Relaxed structures from a DFT study of an adlayer of Cp on Si-terminated C49-TiSi2(021) (axes a < c < b)

They can include metastable forms and reference structures, such as a clean host or a free molecule. Learned potentials proposed many of the starting structures, and made any amorphous part.

A slab (C40H40Si84Ti42), relaxed in rev-vdW-DF2 with the first 70 atoms held:
206
Lattice="14.5656 0 0 -6.4782 13.0456 0 0 0 27.5" pbc="T T F"
Si 7.088 1.365 6
Si 4.082 3.228 6
Si 1.076 5.092 6
Si -1.93 6.956 6
Si 9.629 8.819 6
Si 6.623 10.683 6
Si 3.616 12.547 6
Si 0.186 0.299 6.371
Si 11.745 2.163 6.371
Si 8.739 4.027 6.371
Si 5.732 5.89 6.371
Si 2.726 7.754 6.371
Si -0.28 9.618 6.371
Si -3.286 11.481 6.371
Ti 4.557 0.638 7.026
Ti 1.551 2.502 7.026
Ti -1.455 4.365 7.026
Ti 10.104 6.229 7.026
Ti 7.098 8.092 7.026
Ti 4.091 9.956 7.026
Ti 1.085 11.82 7.026
Ti 9.312 1.595 7.299
Ti 6.306 3.459 7.299
Ti 3.3 5.322 7.299
Ti 0.293 7.186 7.299
Ti -2.713 9.05 7.299
Ti 8.846 10.913 7.299
Ti 5.84 12.777 7.299
Si 2.124 0.07 7.954
Si -0.882 1.933 7.954
Si 10.677 3.797 7.954
Si 7.671 5.661 7.954
Si 4.665 7.524 7.954
Si 1.658 9.388 7.954
Si -1.348 11.252 7.954
Si 6.78 0.868 8.325
Si 3.774 2.732 8.325
Si 0.768 4.595 8.325
Si -2.238 6.459 8.325
Si 9.321 8.323 8.325
Si 6.315 10.186 8.325
Si 3.309 12.05 8.325
Si 10.971 0.914 9.162
Si 7.964 2.778 9.162
Si 4.958 4.641 9.162
Si 1.952 6.505 9.162
Si -1.054 8.369 9.162
Si -4.061 10.232 9.162
Si 7.499 12.096 9.162
Si 1.062 1.712 9.533
Si 12.621 3.576 9.533
Si 9.615 5.44 9.533
Si 6.608 7.303 9.533
Si 3.602 9.167 9.533
Si 0.596 11.031 9.533
Si -2.41 12.894 9.533
Ti 8.439 0.187 10.188
Ti 5.433 2.051 10.188
Ti 2.427 3.915 10.188
Ti -0.579 5.778 10.188
Ti -3.586 7.642 10.188
Ti 7.974 9.506 10.188
Ti 4.967 11.369 10.188
Ti 13.194 1.145 10.46
Ti 10.188 3.008 10.46
Ti 7.182 4.872 10.46
Ti 4.176 6.736 10.46
Ti 1.169 8.599 10.46
Ti -1.837 10.463 10.46
Ti -4.843 12.326 10.46
Si 2.996 1.473 11.131
Si 0 3.325 11.14
Si 11.547 5.204 11.117
Si -0.469 12.642 11.142
Si 8.528 7.065 11.154
Si 5.527 8.927 11.187
Si 2.519 10.792 11.161
Si 10.666 0.434 11.476
Si 7.683 2.274 11.46
Si 4.647 4.167 11.462
Si 1.646 6.019 11.471
Si -1.376 7.841 11.487
Si -4.361 9.744 11.486
Si 7.189 11.614 11.487
Si 0.29 0.451 12.331
Si 11.861 2.343 12.303
Si 8.857 4.185 12.301
Si 5.826 6.076 12.314
Si 2.824 7.928 12.298
Si -0.212 9.748 12.338
Si -3.169 11.65 12.28
Si 5.005 1.321 12.749
Si -1.071 5.013 12.795
Si 10.513 6.878 12.805
Si 2.004 3.129 12.888
Si 7.478 8.777 12.986
Si 4.497 10.624 12.954
Si 1.453 12.506 12.959
Ti 6.433 3.584 13.142
Ti 9.371 1.715 13.271
Ti 3.331 5.412 13.304
Ti 0.321 7.251 13.268
Ti -2.628 9.117 13.268
Ti 8.887 11.014 13.279
Ti 5.907 12.905 13.265
Ti 2.525 0.626 13.633
Ti -0.476 2.513 13.603
Ti 11.042 4.422 13.576
Ti 8.036 6.204 13.598
Ti 1.967 9.986 13.58
Ti 5.008 8.1 13.709
Ti -1.003 11.849 13.67
Si 0.872 4.846 14.207
Si 6.899 1.287 14.304
Si 4.113 3.025 14.257
Si -2.126 6.612 14.278
Si 9.54 8.529 14.28
Si 3.492 12.41 14.274
Si 6.501 10.578 14.392
Si 11.646 2.051 14.609
Si 5.611 5.566 14.595
Si 2.566 7.649 14.593
Si -3.511 11.187 14.583
Si 0.13 0.209 14.767
Si 8.702 3.934 14.75
Si -0.342 9.485 14.797
H 6.086 7.718 15.556
C 3.295 1.085 15.665
H 0.202 2.818 15.681
C -2.646 12.725 15.664
C -1.144 12.762 15.684
C 5.77 1.165 15.88
C 4.472 2.035 15.873
C 0.39 3.918 15.871
H 10.474 7.023 15.892
C 9.68 7.775 16.105
C 5.697 8.599 16.096
H 3.837 10.945 16.181
C 3.374 11.949 16.159
H 2.436 1.249 16.325
H -1.728 4.626 16.318
H 7.966 6.264 16.279
H 7.588 9.687 16.338
C 6.497 9.832 16.281
H 1.219 11.252 16.368
H -0.696 12.053 16.387
H 8.648 2.227 16.479
H 2.582 3.697 16.5
H -1.458 8.142 16.541
H -3.073 12.195 16.548
C 8.615 3.322 16.636
C -0.691 4.588 16.64
H 6.947 12.429 16.588
C 1.598 4.089 16.737
C 8.482 7.134 16.697
C -0.647 8.872 16.708
C 1.996 11.926 16.72
C 7.89 12.978 16.714
H 6.342 1.329 16.804
H 4.402 2.636 16.795
H 11.606 0.177 16.898
H 1.089 7.412 16.882
H -3.589 9.397 17.038
C 4.084 12.944 17.01
H 10.823 3.643 17.122
C 4.739 8.528 17.086
C 10.093 8.771 17.126
H -5.288 11.216 17.097
H 6.408 3.587 17.162
H 4.007 7.729 17.206
H 13.485 1.943 17.346
C 0.59 8.292 17.282
C 7.446 3.771 17.431
C 9.787 3.819 17.407
C -5.613 12.209 17.4
C -0.34 1.164 17.524
C 5.942 10.426 17.508
C -0.989 9.971 17.649
H -1.881 10.591 17.582
C 1.255 4.833 17.827
C -0.161 5.13 17.774
C 1.919 12.813 17.75
C 9.692 0.402 17.927
C 8.214 7.71 17.902
C 4.902 9.652 17.959
H 6.328 11.305 18.016
C 9.215 8.723 18.169
C 0.957 9.011 18.381
H 1.038 13.011 18.362
C 0.582 1.139 18.531
C 7.89 4.455 18.523
C 9.342 4.491 18.505
H -0.707 5.711 18.517
C -5.148 12.944 18.453
H 1.935 5.156 18.615
H 7.394 7.45 18.569
C -0.031 10.045 18.618
H 9.917 1.169 18.668
H 4.295 9.863 18.839
H 1.837 8.836 18.999
H 9.254 9.337 19.068
H -4.345 12.654 19.133
H 9.965 4.988 19.248
H 0.731 1.919 19.276
H 7.264 4.916 19.286
H -0.002 10.762 19.438

A slab (C40H40Si84Ti42), relaxed in rev-vdW-DF2 with the first 70 atoms held:
206
Lattice="14.5656 0 0 -6.4782 13.0456 0 0 0 27.5" pbc="T T F"
Si 7.088 1.365 6
Si 4.082 3.228 6
Si 1.076 5.092 6
Si -1.93 6.956 6
Si 9.629 8.819 6
Si 6.623 10.683 6
Si 3.616 12.547 6
Si 0.186 0.299 6.371
Si 11.745 2.163 6.371
Si 8.739 4.027 6.371
Si 5.732 5.89 6.371
Si 2.726 7.754 6.371
Si -0.28 9.618 6.371
Si -3.286 11.481 6.371
Ti 4.557 0.638 7.026
Ti 1.551 2.502 7.026
Ti -1.455 4.365 7.026
Ti 10.104 6.229 7.026
Ti 7.098 8.092 7.026
Ti 4.091 9.956 7.026
Ti 1.085 11.82 7.026
Ti 9.312 1.595 7.299
Ti 6.306 3.459 7.299
Ti 3.3 5.322 7.299
Ti 0.293 7.186 7.299
Ti -2.713 9.05 7.299
Ti 8.846 10.913 7.299
Ti 5.84 12.777 7.299
Si 2.124 0.07 7.954
Si -0.882 1.933 7.954
Si 10.677 3.797 7.954
Si 7.671 5.661 7.954
Si 4.665 7.524 7.954
Si 1.658 9.388 7.954
Si -1.348 11.252 7.954
Si 6.78 0.868 8.325
Si 3.774 2.732 8.325
Si 0.768 4.595 8.325
Si -2.238 6.459 8.325
Si 9.321 8.323 8.325
Si 6.315 10.186 8.325
Si 3.309 12.05 8.325
Si 10.971 0.914 9.162
Si 7.964 2.778 9.162
Si 4.958 4.641 9.162
Si 1.952 6.505 9.162
Si -1.054 8.369 9.162
Si -4.061 10.232 9.162
Si 7.499 12.096 9.162
Si 1.062 1.712 9.533
Si 12.621 3.576 9.533
Si 9.615 5.44 9.533
Si 6.608 7.303 9.533
Si 3.602 9.167 9.533
Si 0.596 11.031 9.533
Si -2.41 12.894 9.533
Ti 8.439 0.187 10.188
Ti 5.433 2.051 10.188
Ti 2.427 3.915 10.188
Ti -0.579 5.778 10.188
Ti -3.586 7.642 10.188
Ti 7.974 9.506 10.188
Ti 4.967 11.369 10.188
Ti 13.194 1.145 10.46
Ti 10.188 3.008 10.46
Ti 7.182 4.872 10.46
Ti 4.176 6.736 10.46
Ti 1.169 8.599 10.46
Ti -1.837 10.463 10.46
Ti -4.843 12.326 10.46
Si 2.99 1.472 11.128
Si 11.548 5.2 11.114
Si 8.531 7.065 11.129
Si 5.53 8.936 11.125
Si 2.516 10.794 11.148
Si -0.473 12.646 11.13
Si -0.008 3.322 11.15
Si 10.679 0.426 11.502
Si 7.677 2.286 11.467
Si 4.641 4.169 11.476
Si 1.655 6.016 11.479
Si -1.37 7.845 11.496
Si -4.369 9.739 11.497
Si 7.171 11.592 11.513
Si 8.859 4.209 12.278
Si 5.815 6.065 12.318
Si 2.816 7.924 12.321
Si -0.199 9.743 12.345
Si -3.177 11.644 12.274
Si 0.272 0.439 12.359
Si 11.84 2.309 12.368
Si 4.986 1.328 12.737
Si -1.061 5.013 12.79
Si 10.504 6.867 12.791
Si 7.479 8.748 12.81
Si 4.502 10.617 12.816
Si 2.005 3.119 12.898
Si 1.468 12.488 12.886
Ti 6.399 3.627 13.17
Ti 9.35 1.69 13.308
Ti 3.347 5.41 13.312
Ti 0.341 7.257 13.284
Ti -2.657 9.09 13.306
Ti 8.871 10.989 13.326
Ti 5.898 12.862 13.346
Ti 2.539 0.641 13.635
Ti 11.069 4.408 13.575
Ti 8.013 6.265 13.605
Ti 5.047 8.132 13.588
Ti 2.002 10.013 13.613
Ti -0.998 11.846 13.638
Ti -0.506 2.528 13.652
Si 6.887 1.253 14.245
Si 0.893 4.831 14.203
Si -2.139 6.631 14.233
Si 4.108 3.004 14.272
Si 9.421 8.474 14.254
Si 6.411 10.357 14.294
Si 3.485 12.272 14.279
Si 8.638 3.876 14.572
Si 2.653 7.627 14.635
Si -3.43 11.186 14.587
Si 0.176 0.239 14.797
Si 11.714 2.13 14.831
Si 5.665 5.814 14.768
Si -0.329 9.507 14.782
H 8.3 6.477 15.638
C -2.464 12.652 15.645
C 3.399 0.975 15.663
H 2.002 10.578 15.666
C -0.969 12.771 15.678
H -0.289 3.098 15.81
C 5.858 1.2 15.875
C 4.516 1.992 15.882
C 0.351 4.022 15.919
C 8.864 7.45 15.855
C 2.852 11.302 15.886
H 10.883 6.499 16.342
H 4.514 9.807 16.323
H -0.47 12.064 16.349
H 2.552 1.052 16.354
H 2.338 3.038 16.392
H 4.339 4.719 16.511
H -1.315 5.465 16.455
H -0.692 7.81 16.517
H 7.027 8.629 16.496
H -2.807 12.058 16.526
H 10.045 1.663 16.584
C 1.638 3.828 16.629
H 10.177 4.364 16.622
H 8.624 10.563 16.56
H 1.512 13.025 16.567
C 10.984 2.223 16.715
C -0.304 5.126 16.663
C 5.214 5.37 16.659
C 10.06 7.12 16.687
C -0.56 8.891 16.677
C 3.949 10.67 16.664
H 6.956 12.601 16.715
C 8.049 12.75 16.709
H 6.444 1.413 16.784
H 4.424 2.568 16.816
C 8.016 8.268 16.767
C 2.345 12.371 16.799
H -2.735 9.473 17.005
C 8.809 11.525 17.023
C 10.84 3.65 17.104
H 6.849 3.825 17.055
H 4.096 7.274 17.236
H 1.628 8.913 17.325
C -1.699 9.589 17.32
C 6.366 4.753 17.36
C 4.914 6.589 17.453
C 0.615 9.28 17.489
C 1.752 4.776 17.61
C 0.554 5.578 17.629
C 0.491 0.714 17.658
H 0.141 1.74 17.729
C 11.913 1.674 17.718
H 12.195 0.628 17.782
C 4.095 11.334 17.848
C 9.927 7.716 17.904
C 3.106 12.387 17.928
C 8.663 8.419 17.954
C -4.858 11.796 18.02
C 11.649 3.902 18.174
H 2.608 4.915 18.269
H 0.368 6.408 18.31
C -1.221 10.354 18.347
C 1.477 0.138 18.41
C 6.73 5.555 18.401
C 5.819 6.685 18.467
C 0.214 10.162 18.452
H -4.172 11.078 18.47
C 12.32 2.678 18.553
H 4.834 11.105 18.617
H 11.768 4.864 18.672
H 10.655 7.674 18.715
H 9.481 0.044 18.756
H 8.294 8.983 18.81
H -1.808 11.009 18.991
H 7.572 5.389 19.072
H 2.069 0.641 19.176
H 5.87 7.485 19.205
H 0.86 10.649 19.18
H 13.026 2.579 19.378

A slab (C45H45Si84Ti42), relaxed in rev-vdW-DF2 with the first 70 atoms held:
216
Lattice="14.5656 0 0 -6.4782 13.0456 0 0 0 27.5" pbc="T T F"
Si 7.088 1.365 6
Si 4.082 3.228 6
Si 1.076 5.092 6
Si -1.93 6.956 6
Si 9.629 8.819 6
Si 6.623 10.683 6
Si 3.616 12.547 6
Si 0.186 0.299 6.371
Si 11.745 2.163 6.371
Si 8.739 4.027 6.371
Si 5.732 5.89 6.371
Si 2.726 7.754 6.371
Si -0.28 9.618 6.371
Si -3.286 11.481 6.371
Ti 4.557 0.638 7.026
Ti 1.551 2.502 7.026
Ti -1.455 4.365 7.026
Ti 10.104 6.229 7.026
Ti 7.098 8.092 7.026
Ti 4.091 9.956 7.026
Ti 1.085 11.82 7.026
Ti 9.312 1.595 7.299
Ti 6.306 3.459 7.299
Ti 3.3 5.322 7.299
Ti 0.293 7.186 7.299
Ti -2.713 9.05 7.299
Ti 8.846 10.913 7.299
Ti 5.84 12.777 7.299
Si 2.124 0.07 7.954
Si -0.882 1.933 7.954
Si 10.677 3.797 7.954
Si 7.671 5.661 7.954
Si 4.665 7.524 7.954
Si 1.658 9.388 7.954
Si -1.348 11.252 7.954
Si 6.78 0.868 8.325
Si 3.774 2.732 8.325
Si 0.768 4.595 8.325
Si -2.238 6.459 8.325
Si 9.321 8.323 8.325
Si 6.315 10.186 8.325
Si 3.309 12.05 8.325
Si 10.971 0.914 9.162
Si 7.964 2.778 9.162
Si 4.958 4.641 9.162
Si 1.952 6.505 9.162
Si -1.054 8.369 9.162
Si -4.061 10.232 9.162
Si 7.499 12.096 9.162
Si 1.062 1.712 9.533
Si 12.621 3.576 9.533
Si 9.615 5.44 9.533
Si 6.608 7.303 9.533
Si 3.602 9.167 9.533
Si 0.596 11.031 9.533
Si -2.41 12.894 9.533
Ti 8.439 0.187 10.188
Ti 5.433 2.051 10.188
Ti 2.427 3.915 10.188
Ti -0.579 5.778 10.188
Ti -3.586 7.642 10.188
Ti 7.974 9.506 10.188
Ti 4.967 11.369 10.188
Ti 13.194 1.145 10.46
Ti 10.188 3.008 10.46
Ti 7.182 4.872 10.46
Ti 4.176 6.736 10.46
Ti 1.169 8.599 10.46
Ti -1.837 10.463 10.46
Ti -4.843 12.326 10.46
Si 2.995 1.472 11.126
Si -0.004 3.324 11.146
Si 11.547 5.202 11.144
Si 8.526 7.061 11.139
Si -0.463 12.645 11.135
Si 5.527 8.93 11.178
Si 2.519 10.796 11.159
Si 4.632 4.165 11.449
Si 10.682 0.464 11.497
Si 7.693 2.276 11.464
Si 1.655 6.018 11.47
Si -1.37 7.848 11.477
Si -4.371 9.735 11.48
Si 7.187 11.621 11.487
Si 0.29 0.451 12.336
Si 11.857 2.379 12.34
Si 8.855 4.186 12.319
Si 5.83 6.088 12.276
Si 2.826 7.926 12.298
Si -0.199 9.76 12.321
Si -3.177 11.629 12.266
Si 5.006 1.311 12.739
Si 10.498 6.871 12.815
Si 2.022 3.122 12.927
Si -1.052 5.009 12.855
Si 4.502 10.635 12.935
Si 7.461 8.785 12.988
Si 1.452 12.522 12.962
Ti 6.391 3.591 13.097
Ti 9.368 1.736 13.313
Ti 3.387 5.408 13.293
Ti 0.32 7.276 13.253
Ti -2.627 9.1 13.259
Ti 8.883 11.019 13.278
Ti 5.916 12.91 13.297
Ti 2.542 0.601 13.619
Ti -0.488 2.491 13.6
Ti 8.034 6.216 13.567
Ti 1.977 9.978 13.579
Ti -1.023 11.839 13.641
Ti 11.022 4.418 13.678
Ti 4.987 8.098 13.689
Si 0.965 4.897 14.194
Si -2.099 6.698 14.223
Si 6.906 1.325 14.318
Si 4.112 2.981 14.262
Si 9.521 8.567 14.271
Si 3.501 12.411 14.286
Si 6.491 10.583 14.399
Si 5.686 5.618 14.561
Si 2.565 7.581 14.588
Si -3.5 11.12 14.566
Si 11.715 2.023 14.73
Si 0.198 0.189 14.794
Si 8.488 3.883 14.798
Si -0.334 9.545 14.778
C 3.291 0.914 15.641
H 5.614 7.693 15.628
C -2.578 12.587 15.609
H 9.913 6.689 15.721
C -1.082 12.688 15.659
H 10.538 4.759 15.772
C 5.757 1.109 15.869
C 4.422 1.914 15.856
H -0.303 3.817 16.071
C 0.635 4.409 16.061
C 9.577 7.698 16.052
H 3.668 10.771 16.113
C 3.299 11.814 16.135
H 2.12 2.73 16.163
C 5.376 8.639 16.164
C 6.313 9.787 16.223
H 1.094 11.342 16.219
C 11.319 4.207 16.328
H 7.356 9.413 16.266
H 2.482 0.972 16.376
H 5.719 3.81 16.441
H -0.649 12.005 16.393
C 1.851 3.711 16.524
H -2.957 12.02 16.494
C 11.287 2.746 16.567
H -1.021 8.135 16.613
H -2.961 8.553 16.584
C 1.909 11.923 16.635
H 10.299 2.28 16.658
H 7.472 7.067 16.654
C -0.467 9.082 16.748
H 6.294 1.29 16.81
H 4.312 2.477 16.794
H 8.024 2.477 16.761
C 7.959 3.58 16.784
H -0.172 6.397 16.808
H 7.08 12.76 16.783
C -6.394 12.917 16.775
C 0.605 5.646 16.874
C 8.387 7.588 16.929
C -3.967 8.342 16.92
H 8.9 10.751 16.857
H 5.129 12.897 16.94
C 6.587 4.092 17.023
H 1.64 8.276 17.012
C 4.064 12.715 17.036
C 12.146 4.794 17.253
C 4.603 8.625 17.301
C -5.61 11.758 17.263
H -2.247 5.864 17.355
C 0.844 8.893 17.416
C 2.489 4.478 17.456
H -2.21 10.351 17.513
C 5.983 10.435 17.509
H 0.114 1.994 17.609
H 3.859 7.867 17.55
C 0.502 0.983 17.668
C 12.176 2.552 17.714
C 1.711 5.675 17.675
C -1.182 10.023 17.654
C 1.868 12.797 17.678
C 9.686 0.243 17.928
C 8.734 4.156 17.92
H 6.505 11.284 17.935
H 3.427 4.237 17.959
C 12.681 3.768 18.107
C 6.586 4.918 18.112
C 8.679 8.127 18.147
C 10.051 8.595 18.14
C 4.985 9.733 18.13
H 12.392 1.593 18.179
H 9.77 3.934 18.15
H 7.463 0.019 18.259
C -4.811 12.162 18.296
H 1.96 6.469 18.378
H 5.723 5.463 18.5
C 1.434 0.523 18.552
C 0.886 9.635 18.556
H 9.949 0.966 18.701
C 7.917 4.939 18.679
C -0.377 10.331 18.709
H -4.114 11.531 18.849
H -1.187 3.94 18.927
H 8.001 8.181 18.998
H -4.004 9.056 18.986
H 4.55 9.974 19.099
H 1.735 9.723 19.234
H 1.94 1.119 19.312
H -0.632 10.996 19.535
H 8.213 5.485 19.573

A slab (C45H45Si84Ti42), relaxed in rev-vdW-DF2 with the first 70 atoms held:
216
Lattice="14.5656 0 0 -6.4782 13.0456 0 0 0 27.5" pbc="T T F"
Si 7.088 1.365 6
Si 4.082 3.228 6
Si 1.076 5.092 6
Si -1.93 6.956 6
Si 9.629 8.819 6
Si 6.623 10.683 6
Si 3.616 12.547 6
Si 0.186 0.299 6.371
Si 11.745 2.163 6.371
Si 8.739 4.027 6.371
Si 5.732 5.89 6.371
Si 2.726 7.754 6.371
Si -0.28 9.618 6.371
Si -3.286 11.481 6.371
Ti 4.557 0.638 7.026
Ti 1.551 2.502 7.026
Ti -1.455 4.365 7.026
Ti 10.104 6.229 7.026
Ti 7.098 8.092 7.026
Ti 4.091 9.956 7.026
Ti 1.085 11.82 7.026
Ti 9.312 1.595 7.299
Ti 6.306 3.459 7.299
Ti 3.3 5.322 7.299
Ti 0.293 7.186 7.299
Ti -2.713 9.05 7.299
Ti 8.846 10.913 7.299
Ti 5.84 12.777 7.299
Si 2.124 0.07 7.954
Si -0.882 1.933 7.954
Si 10.677 3.797 7.954
Si 7.671 5.661 7.954
Si 4.665 7.524 7.954
Si 1.658 9.388 7.954
Si -1.348 11.252 7.954
Si 6.78 0.868 8.325
Si 3.774 2.732 8.325
Si 0.768 4.595 8.325
Si -2.238 6.459 8.325
Si 9.321 8.323 8.325
Si 6.315 10.186 8.325
Si 3.309 12.05 8.325
Si 10.971 0.914 9.162
Si 7.964 2.778 9.162
Si 4.958 4.641 9.162
Si 1.952 6.505 9.162
Si -1.054 8.369 9.162
Si -4.061 10.232 9.162
Si 7.499 12.096 9.162
Si 1.062 1.712 9.533
Si 12.621 3.576 9.533
Si 9.615 5.44 9.533
Si 6.608 7.303 9.533
Si 3.602 9.167 9.533
Si 0.596 11.031 9.533
Si -2.41 12.894 9.533
Ti 8.439 0.187 10.188
Ti 5.433 2.051 10.188
Ti 2.427 3.915 10.188
Ti -0.579 5.778 10.188
Ti -3.586 7.642 10.188
Ti 7.974 9.506 10.188
Ti 4.967 11.369 10.188
Ti 13.194 1.145 10.46
Ti 10.188 3.008 10.46
Ti 7.182 4.872 10.46
Ti 4.176 6.736 10.46
Ti 1.169 8.599 10.46
Ti -1.837 10.463 10.46
Ti -4.843 12.326 10.46
Si 3.001 1.466 11.143
Si -0.002 3.325 11.145
Si 11.543 5.193 11.138
Si 8.537 7.054 11.144
Si 5.535 8.936 11.118
Si -0.467 12.652 11.146
Si 2.504 10.804 11.158
Si 4.616 4.176 11.45
Si 10.681 0.434 11.494
Si 7.688 2.285 11.481
Si 1.647 6.02 11.492
Si -1.362 7.843 11.492
Si -4.371 9.724 11.491
Si 7.173 11.588 11.499
Si 11.863 2.325 12.35
Si 8.845 4.165 12.34
Si 5.826 6.101 12.254
Si -0.196 9.743 12.345
Si -3.191 11.622 12.281
Si 0.274 0.432 12.356
Si 2.805 7.907 12.359
Si 5.024 1.321 12.749
Si -1.046 5.006 12.807
Si 7.493 8.738 12.84
Si 4.493 10.618 12.793
Si 2.018 3.122 12.916
Si 10.48 6.832 12.859
Si 1.427 12.564 12.952
Ti 6.35 3.657 13.115
Ti 9.399 1.685 13.326
Ti 3.367 5.412 13.296
Ti 0.335 7.262 13.295
Ti -2.649 9.061 13.291
Ti 8.866 10.993 13.298
Ti 5.901 12.856 13.305
Ti -0.475 2.528 13.629
Ti 11.026 4.363 13.62
Ti 8.015 6.183 13.591
Ti 5.032 8.166 13.573
Ti 2.013 10.007 13.631
Ti -1.036 11.808 13.642
Ti 2.525 0.62 13.655
Si 0.923 4.854 14.246
Si -2.137 6.599 14.245
Si 6.425 10.38 14.249
Si 3.489 12.28 14.249
Si 4.104 2.995 14.255
Si 9.421 8.493 14.266
Si 7.001 1.526 14.379
Si 5.624 5.813 14.559
Si -3.453 11.125 14.588
Si 0.176 0.221 14.804
Si 11.799 2.036 14.782
Si 2.729 7.72 14.804
Si -0.317 9.482 14.794
Si 8.414 3.754 14.87
C -2.479 12.579 15.649
C -0.991 12.762 15.591
C 3.335 0.881 15.69
H -0.458 3.125 15.671
H 2.166 10.501 15.681
C 4.431 1.937 15.848
C 5.795 1.177 15.858
C 0.272 3.979 15.88
C 2.922 11.331 15.879
C 9.223 8.207 16.191
H -0.441 12.046 16.214
H 10.654 4.417 16.262
H 4.718 10.003 16.301
H 2.538 0.919 16.439
H 2.124 2.778 16.383
H 10.195 1.736 16.458
H -1.327 5.494 16.462
H 9.909 9.036 16.484
H -2.756 11.967 16.541
H 10.712 6.524 16.638
H -2.402 7.778 16.641
H 7.205 9.218 16.613
C 4.093 10.823 16.641
H 1.437 12.936 16.567
C 11.168 2.221 16.651
C 1.43 3.544 16.699
C -0.406 4.992 16.74
H 3.755 5.211 16.663
H 1.563 6.705 16.696
C 2.572 7.155 16.701
H 6.891 12.53 16.678
C 7.967 12.778 16.718
H 6.301 1.348 16.82
H 4.34 2.549 16.758
H 6.227 5.265 16.834
H 0.19 8.247 16.836
C -0.549 9.06 16.755
H 8.781 10.663 16.773
C 2.321 12.35 16.793
C 11.084 3.678 16.94
C 7.978 3.814 16.866
C 9.768 6.998 16.892
C 7.912 8.436 16.88
H 8.74 4.588 17.064
C 3.62 6.189 17.116
C -1.919 8.637 17.09
C 6.652 4.352 17.246
C -5.742 11.663 17.181
C 0.24 0.854 17.619
H -0.22 1.834 17.593
C 2.723 8.274 17.67
H 2.101 9.163 17.695
C -0.303 10.215 17.655
H 0.633 10.767 17.727
C 11.829 1.666 17.849
C 8.175 2.69 17.82
C 4.184 11.496 17.823
H 9.076 2.096 17.908
C 1.43 4.231 17.877
C 0.297 5.129 17.901
C 8.952 6.687 17.934
C 7.795 7.563 17.913
C 3.087 12.433 17.919
H 12.032 0.612 18.003
C -2.438 9.472 18.038
C 11.642 3.929 18.156
C 4.307 6.704 18.177
C -4.957 12.098 18.211
C 6.141 3.632 18.287
C -1.432 10.455 18.387
C 1.217 0.443 18.478
C 3.754 7.998 18.515
H -3.429 9.385 18.486
C 7.092 2.599 18.645
H 11.748 4.907 18.625
H 6.973 7.531 18.624
H 4.943 11.335 18.588
C 12.089 2.676 18.728
H 2.17 4.138 18.672
H 0.053 5.812 18.715
H 9.13 5.909 18.678
H 5.125 6.217 18.704
H 9.394 0.062 18.758
H 5.194 3.819 18.795
H -4.225 11.504 18.757
H -1.556 11.253 19.121
H 1.699 1.06 19.237
H 4.11 8.644 19.317
H 6.968 1.884 19.46
H 12.568 2.567 19.702
